Relaxed point defects in MgHgSeS (R3m)

Each is one defect in a periodic cell, named by the atoms that it adds and removes. Nearby atoms may have rearranged, and its site needn't be the most stable one. Unless it was free, the lattice is the bulk crystal's, which may come from another functional.

S in place of one Hg atom (Hg11Mg12S13Se12, charge +2), loosely relaxed in r2SCAN+rVV10:
48
Lattice="-8.3446 2.4089 -6.807 -2.0862 -8.4311 -6.807 -10.4308 1.2044 6.807" pbc="T T T"
Mg -10.376 -5.994 -13.466
Hg -10.496 -3.561 -10.325
Se -8.379 -4.838 -9.454
Se -12.661 -4.79 -9.41
Mg -8.437 -4.874 -6.887
Mg -12.496 -4.838 -6.825
Mg -4.181 -4.838 -6.788
Mg -10.429 -1.187 -6.809
Mg -6.278 -1.205 -6.785
Mg -16.743 -4.8 -6.677
Mg -14.593 -1.203 -6.749
S -10.469 -6.047 -6.318
S -6.307 -6.025 -6.269
S -8.368 -2.454 -6.267
S -14.626 -6.025 -6.249
S -12.494 -2.416 -6.19
S -10.39 1.225 -6.228
S -16.672 -2.4 -6.132
Hg -6.232 -5.898 -3.794
Hg -8.215 -2.456 -3.792
Hg -14.664 -5.91 -3.739
Hg -4.202 -2.428 -3.684
Hg -12.542 -2.329 -3.664
Hg -14.544 1.121 -3.669
Hg -10.267 1.296 -3.696
Hg -16.687 -2.412 -3.562
Hg -6.244 1.122 -3.516
S -10.466 -6.048 -3.236
Se -8.547 -7.106 -2.562
Se -10.417 -3.853 -2.56
Se -14.547 -3.604 -2.558
Se -2.059 -3.51 -2.584
Se -8.39 -0.145 -2.606
Se -16.652 0.038 -2.556
Se -4.068 -0.032 -2.585
Se -12.416 0.053 -2.596
Se -6.268 -3.627 -2.53
Mg -12.553 -0.022 -0.004
Mg -8.35 0.024 -0.021
Mg -4.154 -0.012 -0.003
Mg -10.442 -3.672 0.13
S -14.631 -1.224 0.596
S -10.444 -1.225 0.557
S -6.251 -1.186 0.615
S -12.541 -4.807 0.694
S -16.69 2.38 0.696
Hg -10.361 -1.321 3.066
Se -10.258 1.3 4.261

S in place of one Hg atom (Hg11Mg12S13Se12, charge +1, atomic moments summing to 0.7 μB), loosely relaxed in r2SCAN+rVV10:
48
Lattice="-8.3446 2.4089 -6.807 -2.0862 -8.4311 -6.807 -10.4308 1.2044 6.807" pbc="T T T"
Mg -10.43 -6.025 -13.521
Hg -10.479 -3.594 -10.369
Se -8.353 -4.824 -9.459
Se -12.65 -4.768 -9.408
Mg -8.45 -4.881 -6.888
Mg -12.472 -4.854 -6.816
Mg -14.598 -1.205 -6.771
Mg -10.442 -1.193 -6.814
Mg -16.718 -4.809 -6.721
S -10.456 -6.04 -6.278
S -6.294 -6.021 -6.295
S -8.357 -2.444 -6.295
S -14.614 -6.028 -6.235
S -16.676 -2.403 -6.151
S -12.504 -2.422 -6.194
S -10.43 1.202 -6.168
Hg -6.254 -5.916 -3.814
Hg -8.238 -2.463 -3.814
Hg -14.628 -5.955 -3.718
Hg -12.487 -2.369 -3.659
Hg -4.185 -2.42 -3.665
Hg -14.549 1.196 -3.661
Hg -16.658 -2.395 -3.585
Hg -6.263 1.15 -3.558
Hg -10.295 1.28 -3.617
S -10.472 -6.05 -2.968
Se -14.546 -3.609 -2.581
Se -6.263 -3.624 -2.554
Se -2.067 -3.558 -2.589
Se -8.366 -0.146 -2.602
Se -16.654 0.042 -2.579
Se -12.459 0.028 -2.592
Se -4.112 -0.016 -2.59
Se -8.415 -7.12 -2.548
Se -10.363 -3.729 -2.548
Mg -14.599 -3.628 -0.008
Mg -16.696 0.007 -0.006
Mg -12.543 -0.017 -0.008
Mg -4.165 -0.02 -0.009
Mg -8.351 0.054 -0.011
Mg -10.435 -3.645 0.084
S -14.624 -1.22 0.602
S -10.44 -1.214 0.572
S -6.26 -1.192 0.611
S -12.531 -4.821 0.656
S -16.696 2.394 0.659
Hg -10.382 -1.267 3.088
Se -10.437 1.195 4.279

Se in place of one Mg atom (Hg12Mg11S12Se13, charge +2), loosely relaxed in r2SCAN+rVV10:
48
Lattice="-8.3446 2.4089 -6.807 -2.0862 -8.4311 -6.807 -10.4308 1.2044 6.807" pbc="T T T"
Hg -10.419 -3.565 -10.323
Se -12.531 -4.789 -9.373
Se -8.297 -4.751 -9.395
Se -20.795 -4.824 -6.829
Mg -16.638 -4.775 -6.8
Mg -12.531 -4.84 -6.796
Mg -8.364 -4.833 -6.827
Mg -4.235 -4.837 -6.816
Mg -10.454 -1.27 -6.832
Mg -6.322 -1.239 -6.822
S -6.29 -6.051 -6.204
S -10.452 -6.038 -6.153
S -16.675 -2.397 -6.159
S -12.543 -2.432 -6.237
S -8.38 -2.433 -6.201
S -14.599 -6.052 -6.144
S -10.528 1.119 -6.132
Hg -4.342 -2.52 -3.788
Hg -6.292 -6.075 -3.663
Hg -10.154 -5.878 -3.661
Hg -8.393 -2.466 -3.665
Hg -12.478 -2.298 -3.744
Hg -14.487 1.169 -3.747
Hg -14.826 -5.878 -3.64
Hg -16.581 -2.365 -3.607
Hg -10.345 1.248 -3.567
Hg -6.23 1.22 -3.363
Se -6.329 -3.675 -2.593
Se -14.502 -3.588 -2.562
Se -2.187 -3.514 -2.591
Se -8.343 -0.074 -2.563
Se -4.129 -0.146 -2.603
Se -12.476 0.018 -2.563
Se -16.61 0.057 -2.566
Se -8.351 -7.322 -2.549
Se -10.515 -3.593 -2.549
Mg -10.362 -3.563 0.011
Mg -6.267 -3.621 -0.027
Mg -12.546 -0.018 0.011
Mg -8.354 -0.004 0.013
Mg -4.204 0 -0.031
S -14.651 -1.216 0.532
S -6.268 -1.217 0.567
S -12.489 -4.686 0.686
S -10.444 -1.166 0.669
S -16.635 2.395 0.713
Hg -10.417 -1.484 3.168
Se -10.386 1.195 4.516

Se in place of one Mg atom (Hg12Mg11S12Se13, charge -2), relaxed in r2SCAN+rVV10:
48
Lattice="-8.3446 2.4089 -6.807 -2.0862 -8.4311 -6.807 -10.4308 1.2044 6.807" pbc="T T T"
Hg -10.255 -3.425 -10.749
Se -8.422 -4.893 -9.467
Se -12.421 -4.384 -9.244
Mg -10.525 -1.659 -7.01
Mg -8.346 -4.864 -6.894
Mg -16.656 -4.851 -6.837
Mg -12.603 -4.924 -6.76
S -8.309 -2.479 -6.272
S -10.447 -6.032 -6.232
S -6.301 -6 -6.195
S -16.67 -2.414 -6.228
S -14.625 -6.098 -6.101
S -12.666 -2.589 -6.079
S -11.368 0.325 -6.057
Se -9.884 2.045 -6.112
Hg -6.054 1.15 -3.889
Hg -10.52 -6.1 -3.663
Hg -16.756 -2.468 -3.667
Hg -8.372 -2.355 -3.726
Hg -6.25 -5.932 -3.65
Hg -14.435 1.177 -3.572
Hg -14.334 -5.986 -3.515
Hg -4.04 -2.311 -3.513
Hg -12.437 -2.162 -3.535
Hg -9.91 1.721 -3.478
Se -10.397 -3.621 -2.661
Se -1.889 -3.556 -2.68
Se -8.307 -7.184 -2.617
Se -14.574 -3.506 -2.608
Se -6.235 -3.492 -2.583
Se -16.611 -0.035 -2.643
Se -8.179 0.005 -2.6
Se -12.226 0.234 -2.551
Se -4.069 0.109 -2.52
Mg -10.412 -3.629 -0.082
Mg -16.63 -0.005 -0.06
Mg -14.599 -3.626 -0.027
Mg -6.236 -3.569 0.006
Mg -12.554 -0.04 -0.015
Mg -8.387 -0.003 -0.046
Mg -4.176 -0.036 0.062
S -12.498 -4.76 0.441
S -16.573 2.344 0.484
S -10.435 -1.218 0.588
S -14.601 -1.238 0.669
S -6.376 -1.166 0.672
Hg -10.203 -0.938 3.116
Se -10.332 1.214 4.483

Se in place of one Mg atom (Hg12Mg11S12Se13, charge +1, atomic moments summing to 0.7 μB), loosely relaxed in r2SCAN+rVV10:
48
Lattice="-8.3446 2.4089 -6.807 -2.0862 -8.4311 -6.807 -10.4308 1.2044 6.807" pbc="T T T"
Hg -10.442 -3.554 -10.572
Se -12.464 -4.776 -9.35
Se -8.38 -4.706 -9.375
Mg -16.562 -4.759 -6.799
Mg -12.518 -4.844 -6.774
Mg -8.376 -4.781 -6.801
Mg -4.211 -4.822 -6.787
Mg -10.507 -1.267 -6.792
Mg -6.282 -1.262 -6.815
S -6.309 -6.005 -6.189
S -16.69 -2.383 -6.171
S -12.583 -2.445 -6.192
S -8.386 -2.383 -6.169
S -10.699 1.103 -6.168
S -14.562 -6.056 -6.082
S -10.434 -6.017 -6.119
Hg -4.221 -2.519 -3.691
Hg -12.489 -2.299 -3.679
Hg -14.599 1.135 -3.698
Hg -10.437 1.313 -3.674
Hg -6.215 -6.062 -3.641
Hg -10.138 -5.874 -3.596
Hg -16.635 -2.441 -3.626
Hg -8.33 -2.385 -3.622
Hg -14.661 -5.948 -3.522
Hg -6.232 1.273 -3.344
Se -10.469 -3.552 -2.554
Se -6.3 -3.648 -2.578
Se -2.12 -3.595 -2.551
Se -4.15 -0.095 -2.599
Se -16.682 -0.011 -2.568
Se -8.4 0.028 -2.595
Se -12.507 0.052 -2.557
Se -8.283 -7.319 -2.548
Se -14.538 -3.576 -2.548
Se -18.633 3.093 -0.161
Mg -10.427 -3.579 0.021
Mg -6.279 -3.595 -0.01
Mg -12.558 -0.005 0.015
Mg -8.386 0.034 -0.014
Mg -4.289 0.045 -0.027
S -12.524 -4.671 0.589
S -14.633 -1.214 0.6
S -10.451 -1.162 0.621
S -6.334 -1.194 0.59
S -16.495 2.345 0.682
Hg -10.442 -1.376 3.122
Se -10.294 1.12 4.326

Se in place of one Mg atom (Hg12Mg11S12Se13, charge -1, atomic moments summing to 0.6 μB), loosely relaxed in r2SCAN+rVV10:
48
Lattice="-8.3446 2.4089 -6.807 -2.0862 -8.4311 -6.807 -10.4308 1.2044 6.807" pbc="T T T"
Hg -10.27 -3.532 -10.64
Se -12.401 -4.76 -9.46
Se -8.377 -4.881 -9.417
Mg -12.505 -4.842 -6.884
Mg -16.622 -4.848 -6.842
Mg -8.356 -4.801 -6.842
Mg -10.425 -1.384 -6.843
S -14.538 -6.06 -6.223
S -10.425 -6.005 -6.196
S -6.305 -5.956 -6.175
S -12.537 -2.482 -6.169
S -16.625 -2.414 -6.219
S -8.282 -2.414 -6.218
S -10.956 0.812 -5.881
Hg -6.158 1.255 -3.949
Hg -14.461 -6.144 -3.672
Hg -16.708 -2.479 -3.666
Hg -8.287 -2.35 -3.666
Hg -14.633 1.218 -3.698
Hg -10.433 -6.037 -3.627
Hg -6.203 -6.018 -3.623
Hg -12.53 -2.492 -3.593
Hg -4.128 -2.363 -3.554
Hg -10.463 1.133 -3.24
Se -8.306 -7.23 -2.619
Se -14.636 -3.69 -2.6
Se -10.36 -3.588 -2.614
Se -6.24 -3.608 -2.568
Se -2.029 -3.606 -2.577
Se -16.671 -0.065 -2.621
Se -8.2 0.047 -2.618
Se -4.171 0.071 -2.598
Se -12.64 -0.082 -2.506
Mg -14.614 -3.612 -0.019
Mg -6.213 -3.586 0.002
Mg -10.315 -3.532 -0.033
Mg -16.602 0.008 -0.039
Mg -8.324 0.031 -0.044
Mg -4.134 0.088 -0.032
Mg -12.521 -0.059 0.058
Se -1.203 0.137 0.316
S -16.543 2.362 0.438
S -12.439 -4.555 0.516
S -6.267 -1.167 0.579
S -14.598 -1.233 0.68
S -10.373 -1.143 0.671
Hg -10.35 -1.048 3.276
Se -10.385 1.273 4.442

Se in place of one Hg atom (Hg11Mg12S12Se13, charge +2), loosely relaxed in r2SCAN+rVV10:
48
Lattice="-8.3446 2.4089 -6.807 -2.0862 -8.4311 -6.807 -10.4308 1.2044 6.807" pbc="T T T"
Mg -10.393 -6.003 -13.478
Hg -10.478 -3.572 -10.354
Se -12.621 -4.81 -9.402
Se -8.376 -4.834 -9.433
Mg -8.396 -4.849 -6.873
Mg -12.522 -4.824 -6.826
Mg -4.174 -4.835 -6.792
Mg -14.593 -1.203 -6.752
Mg -10.431 -1.194 -6.808
Mg -6.272 -1.203 -6.794
Mg -16.735 -4.805 -6.688
S -10.459 -6.041 -6.293
S -14.622 -6.029 -6.235
S -6.293 -6.025 -6.247
S -12.498 -2.417 -6.185
S -8.362 -2.44 -6.247
S -10.406 1.217 -6.227
S -16.674 -2.404 -6.14
Hg -6.192 -5.902 -3.765
Hg -8.192 -2.413 -3.766
Hg -14.672 -5.931 -3.719
Hg -4.19 -2.42 -3.685
Hg -12.552 -2.339 -3.658
Hg -14.556 1.125 -3.66
Hg -10.317 1.27 -3.704
Hg -16.687 -2.414 -3.573
Hg -6.243 1.146 -3.545
Se -10.467 -6.046 -3.356
Se -8.45 -7.147 -2.56
Se -10.405 -3.752 -2.558
Se -14.558 -3.609 -2.56
Se -2.075 -3.539 -2.58
Se -8.388 -0.097 -2.596
Se -16.663 0.028 -2.563
Se -12.438 0.039 -2.59
Se -4.101 -0.031 -2.58
Se -6.259 -3.621 -2.53
Mg -12.55 -0.022 -0.002
Mg -8.348 -0.004 -0.021
Mg -4.161 -0.009 -0.001
Mg -10.437 -3.663 0.121
S -14.628 -1.222 0.596
S -10.443 -1.223 0.571
S -6.253 -1.19 0.621
S -12.533 -4.813 0.677
S -16.692 2.387 0.678
Hg -10.384 -1.323 3.084
Se -10.36 1.239 4.267

Se in place of one Hg atom (Hg11Mg12S12Se13, charge +1, atomic moments summing to 0.7 μB), loosely relaxed in r2SCAN+rVV10:
48
Lattice="-8.3446 2.4089 -6.807 -2.0862 -8.4311 -6.807 -10.4308 1.2044 6.807" pbc="T T T"
Hg -10.465 -3.615 -10.389
Se -12.62 -4.787 -9.398
Se -8.341 -4.817 -9.444
Mg -8.431 -4.87 -6.876
Mg -12.479 -4.851 -6.812
Mg -14.603 -1.208 -6.778
Mg -10.446 -1.197 -6.814
Mg -16.708 -4.814 -6.724
Mg -8.359 2.398 -6.713
S -10.448 -6.036 -6.275
S -6.284 -6.021 -6.291
S -8.353 -2.435 -6.292
S -14.609 -6.032 -6.224
S -16.68 -2.406 -6.16
S -12.511 -2.424 -6.199
S -10.445 1.194 -6.164
Hg -6.191 -5.905 -3.812
Hg -8.195 -2.414 -3.813
Hg -14.66 -5.963 -3.711
Hg -12.5 -2.372 -3.668
Hg -4.167 -2.409 -3.662
Hg -14.559 1.188 -3.669
Hg -16.653 -2.393 -3.597
Hg -6.277 1.173 -3.579
Hg -10.341 1.256 -3.619
Se -10.471 -6.048 -2.999
Se -14.549 -3.613 -2.583
Se -6.255 -3.618 -2.557
Se -2.081 -3.59 -2.584
Se -8.369 -0.11 -2.593
Se -16.659 0.039 -2.582
Se -12.482 0.015 -2.581
Se -4.15 -0.012 -2.586
Se -8.308 -7.162 -2.538
Se -10.347 -3.619 -2.539
Mg -14.594 -3.624 -0.013
Mg -16.691 0.009 -0.012
Mg -12.542 -0.017 -0.001
Mg -8.351 0.045 -0.006
Mg -4.172 -0.021 -0.009
Mg -10.435 -3.634 0.082
S -12.527 -4.824 0.643
S -14.623 -1.219 0.604
S -10.44 -1.208 0.582
S -6.265 -1.197 0.607
S -16.698 2.399 0.645
Hg -10.403 -1.291 3.095
Se -10.532 1.141 4.297

Mg in place of one S atom (Hg12Mg13S11Se12, charge +2), relaxed in r2SCAN+rVV10:
48
Lattice="-8.3446 2.4089 -6.807 -2.0862 -8.4311 -6.807 -10.4308 1.2044 6.807" pbc="T T T"
Hg -10.393 -3.436 -10.49
Se -8.42 -4.863 -9.207
Se -12.477 -4.839 -9.239
Mg -10.445 -6.032 -8.199
Mg -16.803 -4.784 -6.947
Mg -7.616 -4.396 -6.847
Mg -4.081 -4.831 -6.694
Mg -13.058 -4.541 -6.748
Mg -10.425 -1.244 -6.671
Mg -6.225 -1.118 -6.694
Mg -14.508 -1.151 -6.641
S -16.661 -2.392 -6.22
S -10.423 1.21 -6.191
S -14.818 -6.03 -6.107
S -6.108 -6.027 -5.936
S -12.501 -2.364 -5.94
S -8.274 -2.275 -5.933
Hg -10.649 -6.143 -5.172
Hg -16.451 -2.279 -3.751
Hg -10.533 1.144 -3.698
Hg -6.085 1.148 -3.686
Hg -4.059 -2.344 -3.629
Hg -14.531 -6.077 -3.481
Hg -6.53 -5.933 -3.353
Hg -8.399 -2.692 -3.35
Hg -12.382 -2.488 -3.259
Hg -14.61 1.354 -3.26
Se -8.773 -6.998 -2.738
Se -10.444 -4.099 -2.736
Se -14.675 -3.639 -2.464
Se -16.748 -0.06 -2.465
Se -12.527 -0.007 -2.496
Se -2.072 -3.6 -2.444
Se -6.113 -3.534 -2.412
Se -8.342 0.043 -2.433
Se -4.156 0.005 -2.445
Mg -10.46 -3.729 -0.138
Mg -8.374 -0.616 0.054
Mg -12.511 0.002 0.073
Mg -4.205 0.025 0.135
S -12.487 -4.907 0.646
S -16.751 2.48 0.644
S -10.544 -1.387 0.702
S -14.606 -1.206 0.675
S -6.212 -1.216 0.865
Hg -10.437 -1.115 3.328
Se -10.165 1.357 4.011
Mg -10.466 1.185 6.628

Mg in place of one S atom (Hg12Mg13S11Se12, charge +4), relaxed in r2SCAN+rVV10:
48
Lattice="-8.3446 2.4089 -6.807 -2.0862 -8.4311 -6.807 -10.4308 1.2044 6.807" pbc="T T T"
Hg -10.38 -3.23 -10.532
Se -8.312 -4.797 -9.492
Se -12.504 -4.818 -9.446
Mg -10.392 -6.003 -9.015
Mg -7.524 -4.343 -7.153
Mg -13.232 -4.502 -7.058
Mg -8.486 2.328 -6.765
Mg -16.76 -4.844 -6.747
Mg -14.531 -1.162 -6.711
Mg -10.48 -1.25 -6.728
S -16.664 -2.393 -6.29
S -10.531 1.148 -6.156
S -6.153 -6.036 -6.147
S -12.543 -2.432 -6.084
S -8.306 -2.308 -6.148
Hg -16.428 -2.263 -3.857
Hg -6.435 -5.781 -3.697
Hg -8.22 -2.684 -3.7
Hg -4.081 -2.356 -3.723
Hg -10.705 1.041 -3.683
Hg -5.894 1.061 -3.727
Hg -14.527 -5.959 -3.594
Hg -12.662 -2.485 -3.547
Hg -14.738 1.109 -3.546
Hg -10.325 -5.962 -2.751
Se -8.334 0.007 -2.637
Se -8.175 -7.326 -2.52
Se -14.728 -3.637 -2.471
Se -6.132 -3.541 -2.48
Se -2.075 -3.476 -2.468
Se -10.427 -3.419 -2.521
Se -16.772 -0.101 -2.472
Se -12.64 -0.075 -2.49
Se -4.047 -0.06 -2.467
Mg -8.43 -0.779 -0.25
Mg -10.491 -3.662 0.06
Mg -14.49 -3.64 0.092
Mg -12.574 -0.031 0.056
Mg -4.237 -0.017 0.08
Mg -16.658 0.114 0.091
S -12.498 -4.919 0.646
S -14.661 -1.236 0.614
S -16.767 2.479 0.646
S -10.551 -1.293 0.708
S -6.293 -1.214 0.724
S -12.653 2.351 0.711
Hg -10.336 -1.178 3.209
Se -10.446 1.19 4.278

Mg in place of one Se atom (Hg12Mg13S12Se11, charge +2), loosely relaxed in r2SCAN+rVV10:
48
Lattice="-8.3446 2.4089 -6.807 -2.0862 -8.4311 -6.807 -10.4308 1.2044 6.807" pbc="T T T"
Hg -9.791 -4.06 -10.6
Se -12.07 -4.906 -9.436
Mg -8.388 -2.589 -8.668
Mg -16.619 -4.84 -6.895
Mg -12.437 -4.831 -6.837
Mg -10.546 -1.154 -6.795
S -16.756 -2.453 -6.302
S -8.329 -2.4 -6.257
S -14.531 -6.001 -6.216
S -12.578 -2.428 -6.235
S -10.477 1.232 -6.228
S -10.384 -6.005 -6.089
S -6.233 -6.039 -6.129
Mg -8.3 -4.828 -5.858
Hg -17.454 -2.83 -3.826
Hg -6.135 0.889 -3.784
Hg -14.397 -5.752 -3.66
Hg -12.894 -2.39 -3.729
Hg -14.559 1.227 -3.73
Hg -10.658 1.181 -3.722
Hg -5.792 -6.136 -3.565
Hg -4.276 -2.3 -3.645
Hg -10.302 -6.034 -3.443
Hg -8.433 -2.224 -3.001
Se -8.137 -7.246 -2.667
Se -6.295 -3.67 -2.67
Se -10.645 -3.526 -2.71
Se -15.058 -3.448 -2.656
Se -2.131 -3.753 -2.586
Se -16.701 -0.17 -2.648
Se -4.023 0.083 -2.593
Se -8.352 0.297 -2.562
Se -12.583 -0.052 -2.539
Mg -6.319 -3.669 -0.054
Mg -14.635 -3.602 -0.061
Mg -10.488 -3.635 -0.12
Mg -16.569 0.032 -0.057
Mg -4.243 0.005 -0.025
Mg -12.453 0.011 0.065
Mg -8.339 0.045 0.056
S -12.56 -4.827 0.525
S -6.296 -1.256 0.559
S -14.548 -1.203 0.635
S -10.392 -1.235 0.6
S -16.675 2.442 0.553
Hg -10.467 -1.183 3.16
Se -10.418 1.211 4.18
Mg -10.469 1.217 6.747

Mg in place of one Se atom (Hg12Mg13S12Se11, charge +4), relaxed in r2SCAN+rVV10:
48
Lattice="-8.3446 2.4089 -6.807 -2.0862 -8.4311 -6.807 -10.4308 1.2044 6.807" pbc="T T T"
Hg -10.9 -3.477 -10.681
Se -12.321 -5.088 -9.335
Mg -8.349 -2.428 -8.633
Mg -16.663 -4.851 -6.824
Mg -12.453 -4.807 -6.758
Mg -4.236 -4.812 -6.804
Mg -10.544 -1.217 -6.703
Mg -8.376 2.379 -6.747
S -14.56 -6.02 -6.299
S -16.713 -2.407 -6.342
S -10.489 1.198 -6.282
S -12.581 -2.431 -6.184
S -8.311 -2.399 -6.24
S -6.24 -6.063 -6.091
S -10.371 -5.968 -6.115
Mg -8.278 -4.812 -5.756
Hg -16.207 -2.314 -3.967
Hg -14.47 -6.082 -3.838
Hg -6.206 0.801 -3.764
Hg -10.74 0.996 -3.838
Hg -14.418 1.306 -3.85
Hg -4.379 -2.277 -3.684
Hg -10.453 -6.082 -3.556
Hg -12.628 -2.52 -3.646
Hg -6.065 -6.334 -3.504
Hg -8.325 -2.182 -2.93
Se -6.272 -3.767 -2.736
Se -8.349 -7.294 -2.591
Se -14.712 -3.772 -2.562
Se -2.07 -3.656 -2.575
Se -10.473 -3.617 -2.632
Se -16.717 -0.08 -2.631
Se -12.661 -0.116 -2.57
Se -4.069 0.054 -2.596
Se -8.435 0.337 -2.57
Mg -6.239 -3.646 -0.159
Mg -10.471 -3.585 -0.057
Mg -16.544 0.023 0.015
Mg -12.473 0.004 0
Mg -4.241 0.014 -0.031
Mg -8.321 0.093 0.029
S -12.54 -4.818 0.535
S -10.386 -1.191 0.543
S -6.301 -1.249 0.496
S -14.529 -1.224 0.625
S -16.681 2.419 0.596
Hg -10.394 -1.032 3.015
Se -10.461 1.194 4.289

Mg in place of one Se atom (Hg12Mg13S12Se11, charge -2), relaxed in r2SCAN+rVV10:
48
Lattice="-8.3446 2.4089 -6.807 -2.0862 -8.4311 -6.807 -10.4308 1.2044 6.807" pbc="T T T"
Se -12.121 -4.793 -9.369
Hg -9.267 -3.734 -8.866
Hg -7.85 -6.164 -8.798
Mg -16.76 -4.875 -6.957
Mg -4.216 -4.879 -6.857
Mg -10.461 -1.228 -6.861
Mg -6.34 -1.237 -6.867
Mg -12.534 -4.868 -6.842
Mg -8.357 -4.813 -6.404
S -16.682 -2.403 -6.301
S -14.667 -6.041 -6.246
S -12.563 -2.444 -6.186
S -10.501 1.171 -6.206
S -6.212 -6.067 -5.976
S -10.488 -6.05 -6.025
S -8.374 -2.348 -5.982
Hg -19.097 -3.919 -4.631
Mg -16.868 -2.519 -3.848
Hg -3.897 -2.254 -3.774
Hg -14.803 -6.117 -3.64
Hg -12.724 -2.467 -3.601
Hg -14.772 1.079 -3.612
Hg -10.348 1.243 -3.587
Hg -10.369 -5.981 -3.419
Hg -5.91 -6.047 -3.385
Hg -8.208 -2.13 -3.368
Se -8.232 -7.3 -2.702
Se -14.922 -3.612 -2.672
Se -10.459 -3.477 -2.682
Se -16.84 -0.283 -2.684
Se -12.522 0.011 -2.673
Se -2.18 -3.863 -2.649
Se -6.164 -3.563 -2.648
Se -4.437 0.036 -2.643
Se -8.118 0.311 -2.586
Mg -10.524 -3.647 -0.127
Mg -6.246 -3.604 -0.115
Mg -12.564 -0.022 -0.092
Mg -8.399 0.022 -0.054
Mg -4.216 -0.005 -0.048
S -16.793 2.387 0.327
S -12.573 -4.9 0.394
S -14.656 -1.236 0.419
S -10.478 -1.238 0.558
S -6.32 -1.221 0.613
Hg -10.597 -1.328 3.163
Se -10.521 1.158 4.013
Mg -10.562 1.145 6.559

Mg in place of one Se atom (Hg12Mg13S12Se11, charge -1, atomic moments summing to 0.6 μB), relaxed in r2SCAN+rVV10:
48
Lattice="-8.3446 2.4089 -6.807 -2.0862 -8.4311 -6.807 -10.4308 1.2044 6.807" pbc="T T T"
Se -12.126 -4.845 -9.367
Hg -7.98 -6.208 -8.855
Hg -9.369 -3.823 -8.886
Mg -16.733 -4.866 -6.967
Mg -6.313 -1.209 -6.862
Mg -12.533 -4.876 -6.82
Mg -10.453 -1.231 -6.836
Mg -8.362 -4.826 -6.36
S -16.653 -2.387 -6.344
S -14.658 -6.035 -6.226
S -12.551 -2.447 -6.192
S -10.486 1.172 -6.222
S -10.485 -6.052 -6.008
S -6.215 -6.053 -6.025
S -8.353 -2.358 -6.024
Hg -19.053 -3.84 -4.68
Mg -16.789 -2.469 -3.903
Hg -4.078 -2.363 -3.762
Hg -14.811 -6.104 -3.625
Hg -12.709 -2.48 -3.619
Hg -14.764 1.081 -3.615
Hg -10.417 1.206 -3.64
Hg -5.891 -6.082 -3.409
Hg -10.375 -5.986 -3.4
Hg -8.225 -2.072 -3.404
Se -8.209 -7.289 -2.713
Se -14.912 -3.598 -2.661
Se -6.214 -3.587 -2.659
Se -10.428 -3.463 -2.7
Se -16.831 -0.278 -2.665
Se -12.537 -0.009 -2.652
Se -2.171 -3.882 -2.614
Se -4.449 0.049 -2.611
Se -8.166 0.346 -2.565
Mg -14.621 -3.666 -0.052
Mg -10.501 -3.63 -0.144
Mg -6.215 -3.587 -0.105
Mg -12.522 -0.003 -0.068
Mg -8.403 0.018 -0.016
Mg -4.206 -0.008 -0.025
S -16.768 2.414 0.345
S -12.545 -4.891 0.385
S -14.617 -1.216 0.478
S -10.469 -1.241 0.583
S -6.31 -1.214 0.617
Hg -10.6 -1.331 3.187
Se -10.526 1.158 4.018
Mg -10.538 1.152 6.559

Hg in place of one S atom (Hg13Mg12S11Se12, charge +2), loosely relaxed in r2SCAN+rVV10:
48
Lattice="-8.3446 2.4089 -6.807 -2.0862 -8.4311 -6.807 -10.4308 1.2044 6.807" pbc="T T T"
Hg -10.41 -3.502 -10.485
Se -12.46 -4.885 -9.433
Se -8.36 -4.825 -9.426
Hg -10.368 -5.988 -7.14
Mg -12.977 -4.595 -6.977
Mg -7.82 -4.514 -6.978
Mg -16.733 -4.845 -6.847
Mg -10.446 -1.209 -6.817
S -16.696 -2.414 -6.29
S -14.692 -6.057 -6.162
S -6.161 -6.048 -6.166
S -12.538 -2.379 -6.173
S -8.318 -2.311 -6.166
S -10.468 1.182 -6.223
Hg -16.681 -2.409 -3.788
Hg -4.107 -2.372 -3.714
Hg -10.573 1.122 -3.723
Hg -6.15 1.169 -3.675
Hg -14.611 -5.962 -3.614
Hg -6.18 -5.923 -3.631
Hg -12.635 -2.429 -3.63
Hg -8.218 -2.389 -3.631
Hg -14.679 1.108 -3.628
Hg -10.366 -5.985 -3.005
Se -8.219 -7.302 -2.639
Se -14.687 -3.6 -2.559
Se -6.193 -3.576 -2.562
Se -2.096 -3.589 -2.569
Se -10.429 -3.468 -2.639
Se -16.718 -0.086 -2.56
Se -12.565 -0.03 -2.559
Se -4.156 -0.022 -2.568
Se -8.372 0.083 -2.623
Mg -8.383 -0.51 -0.168
Mg -14.529 -3.626 0.01
Mg -10.474 -3.639 -0.04
Mg -6.249 -3.607 0.002
Mg -12.548 -0.019 0.002
Mg -4.184 -0.011 -0.01
Mg -0.057 -0.032 -0.007
Mg -16.663 0.072 0.01
S -12.5 -4.864 0.598
S -10.505 -1.266 0.646
S -14.628 -1.219 0.585
S -6.242 -1.237 0.635
S -16.722 2.447 0.599
Hg -10.379 -1.244 3.194
Se -10.476 1.177 4.192
